Relaxed surfaces of PdTe (P63/mmc)

Miller indices refer to the conventional cell with roughly a = 4.2 Å, c = 5.7 Å. A slab's termination, or an adsorbate's site, needn't be the most stable one. Unless it was free, the lattice is the bulk crystal's, which may come from another functional.

A (10-10) slab with O2H added as an adsorbate (HO2Pd8Te8), relaxed in RPBE with the first 8 atoms held:
19
Lattice="4.2456 5.8042 0 -4.2456 5.8042 0 0 0 20.408" pbc="T T F"
Te 0 4.353 6.044
Te 0 10.157 6.044
Pd -2.123 2.928 7.21
Pd 2.123 2.928 7.21
Pd -2.123 5.778 7.21
Pd 2.123 5.778 7.21
Te 0 1.451 8.16
Te 0 7.255 8.16
Te 2.132 4.287 9.742
Te -2.119 4.396 9.719
Pd -0.057 2.863 10.691
Pd 0.044 5.814 10.682
Pd 4.206 5.809 10.702
Pd 0.08 8.658 10.691
Te -2.134 7.205 11.859
Te 2.131 7.23 11.897
O -2.213 6.817 13.961
O -1.326 7.712 14.696
H -1.968 8.36 15.049
